Relaxed structures from a DFT study of an adlayer of atomic Si on Ru(10-15)

They can include metastable forms and reference structures, such as a clean host or a free molecule. Learned potentials proposed many of the starting structures, and made any amorphous part.

A slab (Ru80Si10), relaxed in rev-vdW-DF2 with the first 40 atoms held:
90
Lattice="12.5651 0 0 -1.1695 10.7792 0 0 0 25" pbc="T T F"
Ru 6.883 0.747 6
Ru 6.591 3.442 6
Ru 6.299 6.136 6
Ru 6.006 8.831 6
Ru 0.308 0.034 6.134
Ru 0.016 2.728 6.134
Ru -0.276 5.423 6.134
Ru -0.569 8.118 6.134
Ru 4.544 1.856 6.803
Ru 4.252 4.551 6.803
Ru 3.96 7.246 6.803
Ru 3.667 9.941 6.803
Ru 10.535 1.143 6.937
Ru 10.242 3.838 6.937
Ru 9.95 6.533 6.937
Ru 9.657 9.227 6.937
Ru 2.498 0.271 7.607
Ru 2.205 2.966 7.607
Ru 1.913 5.661 7.607
Ru 1.621 8.355 7.607
Ru 8.196 2.252 7.741
Ru 7.903 4.947 7.741
Ru 7.611 7.642 7.741
Ru 7.318 10.337 7.741
Ru 0.159 1.381 8.411
Ru -0.134 4.075 8.411
Ru -0.426 6.77 8.411
Ru -0.718 9.465 8.411
Ru 6.149 0.667 8.544
Ru 5.857 3.362 8.544
Ru 5.564 6.057 8.544
Ru 5.272 8.752 8.544
Ru 10.385 2.49 9.214
Ru 10.092 5.185 9.214
Ru 9.8 7.88 9.214
Ru 9.508 10.574 9.214
Ru 3.81 1.777 9.348
Ru 3.518 4.471 9.348
Ru 3.225 7.166 9.348
Ru 2.933 9.861 9.348
Ru 8.305 0.9 10.004
Ru 8.017 3.597 10
Ru 7.715 6.287 9.995
Ru 7.421 8.991 9.996
Ru 1.76 0.203 10.171
Ru 1.477 2.887 10.188
Ru 1.178 5.569 10.172
Ru 0.892 8.276 10.178
Ru 6.005 2.015 10.845
Ru 5.71 4.707 10.843
Ru 5.41 7.405 10.853
Ru 5.119 10.1 10.853
Ru 11.976 1.299 10.971
Ru 11.683 3.993 10.972
Ru 11.39 6.69 10.969
Ru 11.097 9.383 10.968
Ru 3.967 0.433 11.567
Ru 9.624 2.407 11.649
Ru 3.684 3.126 11.566
Ru 3.384 5.818 11.567
Ru 9.003 7.795 11.632
Ru 3.079 8.514 11.583
Ru 9.327 5.105 11.651
Ru 8.743 10.488 11.651
Ru 1.555 1.538 12.504
Ru 1.264 4.22 12.505
Ru 1.02 6.916 12.502
Ru 0.724 9.633 12.499
Ru 7.584 0.823 12.612
Ru 7.311 3.519 12.607
Ru 6.989 6.211 12.604
Ru 6.701 8.908 12.6
Ru 11.762 2.639 13.201
Ru 11.122 8.023 13.235
Ru 5.295 1.949 13.342
Ru 5.004 4.618 13.344
Ru 11.473 5.324 13.272
Ru 10.885 10.736 13.273
Ru 4.674 7.321 13.364
Ru 4.381 10.023 13.362
Si 9.84 1.07 13.746
Si 9.555 3.76 13.748
Si 9.218 6.446 13.727
Si 8.925 9.157 13.728
Si 3.377 0.415 13.895
Si 3.041 3.054 13.873
Si 2.803 5.708 13.893
Si 2.469 8.45 13.954
Si 0.095 6.888 14.78
Si -0.181 9.462 14.778

A slab (Ru80Si10), relaxed in rev-vdW-DF2 with the first 40 atoms held:
90
Lattice="12.5651 0 0 -1.1695 10.7792 0 0 0 25" pbc="T T F"
Ru 6.883 0.747 6
Ru 6.591 3.442 6
Ru 6.299 6.136 6
Ru 6.006 8.831 6
Ru 0.308 0.034 6.134
Ru 0.016 2.728 6.134
Ru -0.276 5.423 6.134
Ru -0.569 8.118 6.134
Ru 4.544 1.856 6.803
Ru 4.252 4.551 6.803
Ru 3.96 7.246 6.803
Ru 3.667 9.941 6.803
Ru 10.535 1.143 6.937
Ru 10.242 3.838 6.937
Ru 9.95 6.533 6.937
Ru 9.657 9.227 6.937
Ru 2.498 0.271 7.607
Ru 2.205 2.966 7.607
Ru 1.913 5.661 7.607
Ru 1.621 8.355 7.607
Ru 8.196 2.252 7.741
Ru 7.903 4.947 7.741
Ru 7.611 7.642 7.741
Ru 7.318 10.337 7.741
Ru 0.159 1.381 8.411
Ru -0.134 4.075 8.411
Ru -0.426 6.77 8.411
Ru -0.718 9.465 8.411
Ru 6.149 0.667 8.544
Ru 5.857 3.362 8.544
Ru 5.564 6.057 8.544
Ru 5.272 8.752 8.544
Ru 10.385 2.49 9.214
Ru 10.092 5.185 9.214
Ru 9.8 7.88 9.214
Ru 9.508 10.574 9.214
Ru 3.81 1.777 9.348
Ru 3.518 4.471 9.348
Ru 3.225 7.166 9.348
Ru 2.933 9.861 9.348
Ru 8.304 0.902 9.999
Ru 8.015 3.592 9.979
Ru 7.724 6.292 9.996
Ru 7.429 8.99 9.98
Ru 1.767 0.192 10.187
Ru 1.476 2.887 10.189
Ru 1.183 5.583 10.191
Ru 0.892 8.275 10.19
Ru 5.691 4.715 10.835
Ru 5.401 7.395 10.835
Ru 5.992 2.005 10.855
Ru 5.113 10.106 10.855
Ru 11.972 1.298 10.967
Ru 11.679 3.995 10.97
Ru 11.388 6.688 10.967
Ru 11.094 9.38 10.967
Ru 3.977 0.432 11.564
Ru 3.686 3.129 11.567
Ru 3.384 5.821 11.578
Ru 3.099 8.513 11.568
Ru 9.622 2.411 11.662
Ru 9.326 5.095 11.661
Ru 9.031 7.803 11.661
Ru 8.745 10.488 11.662
Ru 1.546 1.528 12.524
Ru 7.318 3.557 12.549
Ru 1.258 4.226 12.521
Ru 0.953 6.919 12.524
Ru 6.74 8.874 12.549
Ru 0.671 9.618 12.521
Ru 6.99 6.21 12.602
Ru 7.66 0.83 12.661
Ru 11.78 2.644 13.205
Ru 11.464 5.333 13.205
Ru 11.17 8.029 13.205
Ru 10.903 10.722 13.205
Ru 4.987 4.651 13.345
Ru 4.698 7.306 13.345
Ru 5.271 1.955 13.434
Ru 4.396 9.999 13.433
Si 9.25 6.457 13.743
Si 9.922 1.077 13.755
Si 9.572 3.753 13.778
Si 8.983 9.166 13.777
Si 3.342 0.363 13.873
Si 3.043 3.043 13.871
Si 2.759 5.752 13.891
Si 2.453 8.456 13.871
Si 7.388 2.361 14.642
Si 6.551 10.056 14.642

A slab (Ru80Si12), relaxed in rev-vdW-DF2 with the first 40 atoms held:
92
Lattice="12.5651 0 0 -1.1695 10.7792 0 0 0 25" pbc="T T F"
Ru 6.883 0.747 6
Ru 6.591 3.442 6
Ru 6.299 6.136 6
Ru 6.006 8.831 6
Ru 0.308 0.034 6.134
Ru 0.016 2.728 6.134
Ru -0.276 5.423 6.134
Ru -0.569 8.118 6.134
Ru 4.544 1.856 6.803
Ru 4.252 4.551 6.803
Ru 3.96 7.246 6.803
Ru 3.667 9.941 6.803
Ru 10.535 1.143 6.937
Ru 10.242 3.838 6.937
Ru 9.95 6.533 6.937
Ru 9.657 9.227 6.937
Ru 2.498 0.271 7.607
Ru 2.205 2.966 7.607
Ru 1.913 5.661 7.607
Ru 1.621 8.355 7.607
Ru 8.196 2.252 7.741
Ru 7.903 4.947 7.741
Ru 7.611 7.642 7.741
Ru 7.318 10.337 7.741
Ru 0.159 1.381 8.411
Ru -0.134 4.075 8.411
Ru -0.426 6.77 8.411
Ru -0.718 9.465 8.411
Ru 6.149 0.667 8.544
Ru 5.857 3.362 8.544
Ru 5.564 6.057 8.544
Ru 5.272 8.752 8.544
Ru 10.385 2.49 9.214
Ru 10.092 5.185 9.214
Ru 9.8 7.88 9.214
Ru 9.508 10.574 9.214
Ru 3.81 1.777 9.348
Ru 3.518 4.471 9.348
Ru 3.225 7.166 9.348
Ru 2.933 9.861 9.348
Ru 8.308 0.896 9.984
Ru 8.012 3.603 9.985
Ru 7.723 6.286 9.984
Ru 7.428 8.993 9.985
Ru 1.758 0.191 10.133
Ru 1.173 5.58 10.133
Ru 1.474 2.886 10.202
Ru 0.89 8.276 10.202
Ru 5.995 2.016 10.84
Ru 5.667 4.7 10.826
Ru 5.41 7.406 10.84
Ru 5.082 10.09 10.826
Ru 11.984 1.275 10.983
Ru 11.685 4.018 10.986
Ru 11.399 6.665 10.984
Ru 11.1 9.408 10.986
Ru 3.972 0.428 11.558
Ru 9.604 2.407 11.64
Ru 3.653 3.128 11.605
Ru 3.387 5.818 11.558
Ru 9.019 7.797 11.64
Ru 3.068 8.518 11.605
Ru 9.33 5.102 11.662
Ru 8.745 10.492 11.662
Ru 1.567 1.546 12.523
Ru 1.269 4.214 12.518
Ru 0.982 6.935 12.523
Ru 0.684 9.604 12.518
Ru 7.627 0.79 12.559
Ru 7.315 3.558 12.563
Ru 7.043 6.18 12.559
Ru 6.731 8.947 12.563
Ru 11.733 2.636 13.227
Ru 11.148 8.026 13.227
Ru 11.415 5.328 13.275
Ru 10.83 10.718 13.275
Ru 5.338 1.933 13.439
Ru 4.994 4.655 13.355
Ru 4.753 7.322 13.439
Ru 4.41 10.045 13.355
Si 3.388 0.376 13.847
Si 9.839 1.081 13.767
Si 9.549 3.751 13.764
Si 2.803 5.765 13.846
Si 9.254 6.47 13.767
Si 8.964 9.141 13.764
Si 3.242 3.077 14.035
Si 2.658 8.466 14.035
Si 7.53 2.174 14.588
Si 6.944 7.563 14.588
Si 1.01 2.828 14.666
Si 0.425 8.218 14.666

A slab (Ru80Si12), relaxed in rev-vdW-DF2 with the first 40 atoms held:
92
Lattice="12.5651 0 0 -1.1695 10.7792 0 0 0 25" pbc="T T F"
Ru 6.883 0.747 6
Ru 6.591 3.442 6
Ru 6.299 6.136 6
Ru 6.006 8.831 6
Ru 0.308 0.034 6.134
Ru 0.016 2.728 6.134
Ru -0.276 5.423 6.134
Ru -0.569 8.118 6.134
Ru 4.544 1.856 6.803
Ru 4.252 4.551 6.803
Ru 3.96 7.246 6.803
Ru 3.667 9.941 6.803
Ru 10.535 1.143 6.937
Ru 10.242 3.838 6.937
Ru 9.95 6.533 6.937
Ru 9.657 9.227 6.937
Ru 2.498 0.271 7.607
Ru 2.205 2.966 7.607
Ru 1.913 5.661 7.607
Ru 1.621 8.355 7.607
Ru 8.196 2.252 7.741
Ru 7.903 4.947 7.741
Ru 7.611 7.642 7.741
Ru 7.318 10.337 7.741
Ru 0.159 1.381 8.411
Ru -0.134 4.075 8.411
Ru -0.426 6.77 8.411
Ru -0.718 9.465 8.411
Ru 6.149 0.667 8.544
Ru 5.857 3.362 8.544
Ru 5.564 6.057 8.544
Ru 5.272 8.752 8.544
Ru 10.385 2.49 9.214
Ru 10.092 5.185 9.214
Ru 9.8 7.88 9.214
Ru 9.508 10.574 9.214
Ru 3.81 1.777 9.348
Ru 3.518 4.471 9.348
Ru 3.225 7.166 9.348
Ru 2.933 9.861 9.348
Ru 8.304 0.903 9.979
Ru 8.016 3.596 9.977
Ru 7.72 6.296 9.988
Ru 7.426 8.979 9.988
Ru 1.774 0.195 10.197
Ru 1.468 2.891 10.158
Ru 1.176 5.579 10.194
Ru 0.885 8.269 10.155
Ru 5.964 2.01 10.823
Ru 5.706 4.711 10.843
Ru 5.111 10.097 10.848
Ru 5.401 7.4 10.853
Ru 11.976 1.315 10.977
Ru 11.683 3.98 10.97
Ru 11.388 6.7 10.97
Ru 11.101 9.371 10.973
Ru 3.946 0.434 11.605
Ru 3.673 3.12 11.566
Ru 3.382 5.816 11.562
Ru 3.089 8.519 11.556
Ru 8.722 10.494 11.644
Ru 9.615 2.407 11.668
Ru 9.332 5.099 11.654
Ru 9.043 7.796 11.657
Ru 1.564 1.524 12.526
Ru 7.324 3.49 12.549
Ru 1.252 4.229 12.519
Ru 0.961 6.914 12.517
Ru 0.691 9.627 12.521
Ru 7.595 0.864 12.552
Ru 7.073 6.214 12.635
Ru 6.776 8.912 12.638
Ru 11.72 2.662 13.246
Ru 11.492 5.334 13.198
Ru 11.183 8.004 13.238
Ru 10.849 10.726 13.236
Ru 5.275 1.965 13.361
Ru 5.003 4.624 13.4
Ru 4.675 7.315 13.399
Ru 4.412 10.018 13.432
Si 9.022 9.146 13.738
Si 9.836 1.059 13.764
Si 9.562 3.795 13.782
Si 9.338 6.458 13.754
Si 3.06 3.096 13.865
Si 2.746 5.749 13.875
Si 2.475 8.426 13.86
Si 3.511 0.394 14.03
Si 1.292 0.111 14.675
Si 7.15 4.662 14.656
Si 6.703 7.526 14.73
Si 6.522 10.444 14.651

A slab (Ru80Si12), relaxed in rev-vdW-DF2 with the first 40 atoms held:
92
Lattice="12.5651 0 0 -1.1695 10.7792 0 0 0 25" pbc="T T F"
Ru 6.883 0.747 6
Ru 6.591 3.442 6
Ru 6.299 6.136 6
Ru 6.006 8.831 6
Ru 0.308 0.034 6.134
Ru 0.016 2.728 6.134
Ru -0.276 5.423 6.134
Ru -0.569 8.118 6.134
Ru 4.544 1.856 6.803
Ru 4.252 4.551 6.803
Ru 3.96 7.246 6.803
Ru 3.667 9.941 6.803
Ru 10.535 1.143 6.937
Ru 10.242 3.838 6.937
Ru 9.95 6.533 6.937
Ru 9.657 9.227 6.937
Ru 2.498 0.271 7.607
Ru 2.205 2.966 7.607
Ru 1.913 5.661 7.607
Ru 1.621 8.355 7.607
Ru 8.196 2.252 7.741
Ru 7.903 4.947 7.741
Ru 7.611 7.642 7.741
Ru 7.318 10.337 7.741
Ru 0.159 1.381 8.411
Ru -0.134 4.075 8.411
Ru -0.426 6.77 8.411
Ru -0.718 9.465 8.411
Ru 6.149 0.667 8.544
Ru 5.857 3.362 8.544
Ru 5.564 6.057 8.544
Ru 5.272 8.752 8.544
Ru 10.385 2.49 9.214
Ru 10.092 5.185 9.214
Ru 9.8 7.88 9.214
Ru 9.508 10.574 9.214
Ru 3.81 1.777 9.348
Ru 3.518 4.471 9.348
Ru 3.225 7.166 9.348
Ru 2.933 9.861 9.348
Ru 8.309 0.897 9.976
Ru 8.016 3.599 9.976
Ru 7.718 6.293 9.986
Ru 7.423 8.985 9.991
Ru 1.758 0.199 10.159
Ru 1.469 2.885 10.195
Ru 1.176 5.572 10.157
Ru 0.9 8.279 10.195
Ru 5.974 2.013 10.819
Ru 5.704 4.707 10.843
Ru 5.111 10.095 10.848
Ru 5.392 7.403 10.859
Ru 11.976 1.289 10.972
Ru 11.681 4.004 10.969
Ru 11.393 6.674 10.974
Ru 11.098 9.398 10.975
Ru 3.965 0.436 11.566
Ru 3.675 3.12 11.57
Ru 3.38 5.816 11.558
Ru 9.015 7.795 11.647
Ru 3.072 8.516 11.595
Ru 9.615 2.406 11.669
Ru 9.333 5.098 11.653
Ru 8.746 10.496 11.654
Ru 7.608 0.866 12.545
Ru 1.54 1.538 12.522
Ru 7.327 3.485 12.546
Ru 1.252 4.22 12.52
Ru 0.979 6.932 12.518
Ru 0.693 9.606 12.525
Ru 7.068 6.207 12.633
Ru 6.767 8.92 12.642
Ru 11.752 2.639 13.214
Ru 11.47 5.307 13.231
Ru 11.145 8.027 13.243
Ru 10.88 10.751 13.23
Ru 5.281 1.944 13.335
Ru 4.999 4.604 13.404
Ru 4.676 7.297 13.427
Ru 4.409 10.065 13.434
Si 9.313 6.449 13.738
Si 9.014 9.176 13.738
Si 9.864 1.052 13.78
Si 9.565 3.783 13.78
Si 3.354 0.397 13.864
Si 3.044 3.063 13.877
Si 2.768 5.721 13.862
Si 2.626 8.482 14.025
Si 7.141 4.646 14.659
Si 6.727 7.521 14.721
Si 0.417 8.199 14.681
Si 6.524 10.474 14.654

A slab (Ru80Si12), relaxed in rev-vdW-DF2 with the first 40 atoms held:
92
Lattice="12.5651 0 0 -1.1695 10.7792 0 0 0 25" pbc="T T F"
Ru 6.883 0.747 6
Ru 6.591 3.442 6
Ru 6.299 6.136 6
Ru 6.006 8.831 6
Ru 0.308 0.034 6.134
Ru 0.016 2.728 6.134
Ru -0.276 5.423 6.134
Ru -0.569 8.118 6.134
Ru 4.544 1.856 6.803
Ru 4.252 4.551 6.803
Ru 3.96 7.246 6.803
Ru 3.667 9.941 6.803
Ru 10.535 1.143 6.937
Ru 10.242 3.838 6.937
Ru 9.95 6.533 6.937
Ru 9.657 9.227 6.937
Ru 2.498 0.271 7.607
Ru 2.205 2.966 7.607
Ru 1.913 5.661 7.607
Ru 1.621 8.355 7.607
Ru 8.196 2.252 7.741
Ru 7.903 4.947 7.741
Ru 7.611 7.642 7.741
Ru 7.318 10.337 7.741
Ru 0.159 1.381 8.411
Ru -0.134 4.075 8.411
Ru -0.426 6.77 8.411
Ru -0.718 9.465 8.411
Ru 6.149 0.667 8.544
Ru 5.857 3.362 8.544
Ru 5.564 6.057 8.544
Ru 5.272 8.752 8.544
Ru 10.385 2.49 9.214
Ru 10.092 5.185 9.214
Ru 9.8 7.88 9.214
Ru 9.508 10.574 9.214
Ru 3.81 1.777 9.348
Ru 3.518 4.471 9.348
Ru 3.225 7.166 9.348
Ru 2.933 9.861 9.348
Ru 8.302 0.902 9.97
Ru 8.011 3.597 9.998
Ru 7.724 6.29 9.982
Ru 7.43 8.987 9.981
Ru 1.769 0.18 10.166
Ru 1.47 2.9 10.166
Ru 1.178 5.58 10.176
Ru 0.88 8.273 10.171
Ru 5.984 2.015 10.842
Ru 5.68 4.699 10.833
Ru 5.412 7.405 10.84
Ru 5.1 10.098 10.83
Ru 11.965 1.299 10.984
Ru 11.688 3.997 10.974
Ru 11.393 6.686 10.974
Ru 11.104 9.381 10.975
Ru 3.942 0.429 11.591
Ru 9.594 2.4 11.64
Ru 3.641 3.128 11.595
Ru 3.395 5.821 11.562
Ru 9.045 7.798 11.647
Ru 3.091 8.514 11.555
Ru 9.329 5.105 11.652
Ru 8.716 10.489 11.652
Ru 1.553 1.529 12.474
Ru 1.268 4.215 12.539
Ru 0.964 6.922 12.529
Ru 0.681 9.621 12.532
Ru 7.602 0.818 12.589
Ru 7.293 3.543 12.596
Ru 7.058 6.19 12.558
Ru 6.759 8.923 12.552
Ru 11.709 2.671 13.242
Ru 11.461 5.358 13.21
Ru 11.189 8.004 13.204
Ru 5.022 4.657 13.349
Ru 10.841 10.685 13.256
Ru 5.297 1.952 13.414
Ru 4.748 7.329 13.418
Ru 4.443 10.005 13.403
Si 9.829 1.078 13.733
Si 9.522 3.779 13.749
Si 9.292 6.468 13.781
Si 8.986 9.118 13.764
Si 2.788 5.807 13.855
Si 2.507 8.406 13.861
Si 3.496 0.316 13.974
Si 3.223 3.174 14.029
Si 6.943 7.559 14.594
Si 1.277 0.252 14.738
Si 1.005 2.743 14.722
Si 6.856 0.767 14.861

A slab (Ru80Si16), relaxed in rev-vdW-DF2 with the first 40 atoms held:
96
Lattice="12.5651 0 0 -1.1695 10.7792 0 0 0 25" pbc="T T F"
Ru 6.883 0.747 6
Ru 6.591 3.442 6
Ru 6.299 6.136 6
Ru 6.006 8.831 6
Ru 0.308 0.034 6.134
Ru 0.016 2.728 6.134
Ru -0.276 5.423 6.134
Ru -0.569 8.118 6.134
Ru 4.544 1.856 6.803
Ru 4.252 4.551 6.803
Ru 3.96 7.246 6.803
Ru 3.667 9.941 6.803
Ru 10.535 1.143 6.937
Ru 10.242 3.838 6.937
Ru 9.95 6.533 6.937
Ru 9.657 9.227 6.937
Ru 2.498 0.271 7.607
Ru 2.205 2.966 7.607
Ru 1.913 5.661 7.607
Ru 1.621 8.355 7.607
Ru 8.196 2.252 7.741
Ru 7.903 4.947 7.741
Ru 7.611 7.642 7.741
Ru 7.318 10.337 7.741
Ru 0.159 1.381 8.411
Ru -0.134 4.075 8.411
Ru -0.426 6.77 8.411
Ru -0.718 9.465 8.411
Ru 6.149 0.667 8.544
Ru 5.857 3.362 8.544
Ru 5.564 6.057 8.544
Ru 5.272 8.752 8.544
Ru 10.385 2.49 9.214
Ru 10.092 5.185 9.214
Ru 9.8 7.88 9.214
Ru 9.508 10.574 9.214
Ru 3.81 1.777 9.348
Ru 3.518 4.471 9.348
Ru 3.225 7.166 9.348
Ru 2.933 9.861 9.348
Ru 8.295 0.9 9.981
Ru 8.002 3.595 9.981
Ru 7.71 6.289 9.981
Ru 7.417 8.984 9.981
Ru 1.762 0.191 10.149
Ru 1.469 2.886 10.148
Ru 1.177 5.581 10.149
Ru 0.884 8.275 10.149
Ru 5.697 4.708 10.85
Ru 5.113 10.097 10.85
Ru 5.99 2.013 10.85
Ru 5.405 7.403 10.85
Ru 11.979 1.299 10.973
Ru 11.687 3.994 10.973
Ru 11.394 6.689 10.973
Ru 11.102 9.384 10.972
Ru 3.929 0.427 11.579
Ru 9.609 2.406 11.633
Ru 3.636 3.121 11.579
Ru 9.317 5.101 11.633
Ru 3.344 5.816 11.579
Ru 9.024 7.795 11.633
Ru 3.051 8.51 11.579
Ru 8.732 10.49 11.633
Ru 1.562 1.532 12.495
Ru 1.269 4.227 12.495
Ru 0.977 6.922 12.495
Ru 0.685 9.617 12.495
Ru 7.67 0.832 12.664
Ru 7.378 3.527 12.665
Ru 7.085 6.221 12.664
Ru 6.793 8.916 12.666
Ru 11.745 2.637 13.234
Ru 11.452 5.332 13.234
Ru 11.16 8.026 13.234
Ru 10.867 10.721 13.235
Ru 5.283 1.937 13.384
Ru 4.988 4.631 13.383
Ru 4.698 7.327 13.384
Ru 4.403 10.021 13.383
Si 9.916 1.077 13.727
Si 9.624 3.77 13.728
Si 9.332 6.466 13.727
Si 9.04 9.159 13.727
Si 3.517 0.383 14
Si 3.226 3.076 14.001
Si 2.933 5.773 14
Si 2.64 8.466 14
Si 1.305 0.141 14.776
Si 7.265 2.152 14.764
Si 1.013 2.839 14.777
Si 6.964 4.847 14.765
Si 0.721 5.529 14.777
Si 6.68 7.542 14.764
Si 0.428 8.226 14.776
Si 6.377 10.237 14.764

A slab (Ru80Si16), relaxed in rev-vdW-DF2 with the first 40 atoms held:
96
Lattice="12.5651 0 0 -1.1695 10.7792 0 0 0 25" pbc="T T F"
Ru 6.883 0.747 6
Ru 6.591 3.442 6
Ru 6.299 6.136 6
Ru 6.006 8.831 6
Ru 0.308 0.034 6.134
Ru 0.016 2.728 6.134
Ru -0.276 5.423 6.134
Ru -0.569 8.118 6.134
Ru 4.544 1.856 6.803
Ru 4.252 4.551 6.803
Ru 3.96 7.246 6.803
Ru 3.667 9.941 6.803
Ru 10.535 1.143 6.937
Ru 10.242 3.838 6.937
Ru 9.95 6.533 6.937
Ru 9.657 9.227 6.937
Ru 2.498 0.271 7.607
Ru 2.205 2.966 7.607
Ru 1.913 5.661 7.607
Ru 1.621 8.355 7.607
Ru 8.196 2.252 7.741
Ru 7.903 4.947 7.741
Ru 7.611 7.642 7.741
Ru 7.318 10.337 7.741
Ru 0.159 1.381 8.411
Ru -0.134 4.075 8.411
Ru -0.426 6.77 8.411
Ru -0.718 9.465 8.411
Ru 6.149 0.667 8.544
Ru 5.857 3.362 8.544
Ru 5.564 6.057 8.544
Ru 5.272 8.752 8.544
Ru 10.385 2.49 9.214
Ru 10.092 5.185 9.214
Ru 9.8 7.88 9.214
Ru 9.508 10.574 9.214
Ru 3.81 1.777 9.348
Ru 3.518 4.471 9.348
Ru 3.225 7.166 9.348
Ru 2.933 9.861 9.348
Ru 8.308 0.901 9.957
Ru 8.016 3.596 9.957
Ru 7.723 6.291 9.957
Ru 7.431 8.986 9.957
Ru 1.763 0.191 10.152
Ru 1.47 2.886 10.152
Ru 1.178 5.581 10.152
Ru 0.885 8.275 10.151
Ru 5.979 2.012 10.846
Ru 5.686 4.707 10.846
Ru 5.394 7.402 10.846
Ru 5.101 10.096 10.846
Ru 11.979 1.299 10.977
Ru 11.686 3.994 10.978
Ru 11.394 6.689 10.978
Ru 11.102 9.384 10.978
Ru 3.937 0.427 11.588
Ru 9.599 2.405 11.64
Ru 3.644 3.122 11.588
Ru 9.307 5.099 11.64
Ru 3.352 5.817 11.588
Ru 9.014 7.794 11.64
Ru 3.06 8.512 11.588
Ru 8.722 10.489 11.64
Ru 7.631 0.828 12.545
Ru 1.552 1.531 12.51
Ru 7.339 3.522 12.544
Ru 1.26 4.226 12.51
Ru 7.046 6.217 12.545
Ru 0.967 6.921 12.51
Ru 6.754 8.912 12.544
Ru 0.675 9.616 12.51
Ru 11.715 2.634 13.241
Ru 11.422 5.329 13.241
Ru 11.13 8.023 13.241
Ru 10.838 10.719 13.241
Ru 5.344 1.944 13.452
Ru 5.051 4.639 13.454
Ru 4.759 7.334 13.452
Ru 4.466 10.029 13.454
Si 9.845 1.068 13.745
Si 9.552 3.763 13.745
Si 9.26 6.458 13.745
Si 8.968 9.153 13.745
Si 3.499 0.381 13.971
Si 3.206 3.075 13.971
Si 2.914 5.771 13.971
Si 2.622 8.464 13.972
Si 1.288 0.137 14.777
Si 0.995 2.836 14.777
Si 0.703 5.528 14.777
Si 0.411 8.224 14.777
Si 7.098 0.77 14.893
Si 6.808 3.465 14.892
Si 6.513 6.16 14.893
Si 6.223 8.854 14.892

A slab (Ru80Si16), relaxed in rev-vdW-DF2 with the first 40 atoms held:
96
Lattice="12.5651 0 0 -1.1695 10.7792 0 0 0 25" pbc="T T F"
Ru 6.883 0.747 6
Ru 6.591 3.442 6
Ru 6.299 6.136 6
Ru 6.006 8.831 6
Ru 0.308 0.034 6.134
Ru 0.016 2.728 6.134
Ru -0.276 5.423 6.134
Ru -0.569 8.118 6.134
Ru 4.544 1.856 6.803
Ru 4.252 4.551 6.803
Ru 3.96 7.246 6.803
Ru 3.667 9.941 6.803
Ru 10.535 1.143 6.937
Ru 10.242 3.838 6.937
Ru 9.95 6.533 6.937
Ru 9.657 9.227 6.937
Ru 2.498 0.271 7.607
Ru 2.205 2.966 7.607
Ru 1.913 5.661 7.607
Ru 1.621 8.355 7.607
Ru 8.196 2.252 7.741
Ru 7.903 4.947 7.741
Ru 7.611 7.642 7.741
Ru 7.318 10.337 7.741
Ru 0.159 1.381 8.411
Ru -0.134 4.075 8.411
Ru -0.426 6.77 8.411
Ru -0.718 9.465 8.411
Ru 6.149 0.667 8.544
Ru 5.857 3.362 8.544
Ru 5.564 6.057 8.544
Ru 5.272 8.752 8.544
Ru 10.385 2.49 9.214
Ru 10.092 5.185 9.214
Ru 9.8 7.88 9.214
Ru 9.508 10.574 9.214
Ru 3.81 1.777 9.348
Ru 3.518 4.471 9.348
Ru 3.225 7.166 9.348
Ru 2.933 9.861 9.348
Ru 8.307 0.901 9.967
Ru 8.014 3.596 9.968
Ru 7.722 6.291 9.967
Ru 7.429 8.986 9.968
Ru 1.763 0.191 10.144
Ru 1.471 2.886 10.144
Ru 1.178 5.581 10.144
Ru 0.885 8.275 10.144
Ru 5.985 2.013 10.85
Ru 5.693 4.707 10.85
Ru 5.401 7.403 10.85
Ru 5.108 10.097 10.85
Ru 11.977 1.299 10.985
Ru 11.685 3.993 10.986
Ru 11.393 6.689 10.986
Ru 11.1 9.384 10.986
Ru 3.932 0.426 11.58
Ru 9.61 2.405 11.648
Ru 3.64 3.121 11.58
Ru 9.317 5.1 11.648
Ru 3.347 5.816 11.579
Ru 9.025 7.795 11.648
Ru 3.055 8.511 11.579
Ru 8.733 10.49 11.648
Ru 1.589 1.535 12.468
Ru 1.298 4.229 12.47
Ru 1.005 6.924 12.47
Ru 0.713 9.62 12.471
Ru 7.607 0.825 12.577
Ru 7.315 3.519 12.578
Ru 7.023 6.215 12.577
Ru 6.731 8.909 12.579
Ru 11.735 2.636 13.325
Ru 11.441 5.33 13.323
Ru 11.149 8.025 13.323
Ru 10.858 10.72 13.325
Ru 5.29 1.938 13.445
Ru 4.999 4.633 13.444
Ru 4.705 7.328 13.444
Ru 4.413 10.022 13.445
Si 9.833 1.067 13.73
Si 9.542 3.761 13.729
Si 9.249 6.457 13.73
Si 8.957 9.151 13.729
Si 3.353 0.364 13.947
Si 3.06 3.058 13.946
Si 2.768 5.753 13.945
Si 2.475 8.447 13.946
Si 0.813 1.451 14.799
Si 0.518 4.146 14.8
Si 0.222 6.841 14.801
Si -0.067 9.535 14.801
Si 7.01 0.758 14.912
Si 6.712 3.454 14.913
Si 6.422 6.147 14.912
Si 6.13 8.841 14.913
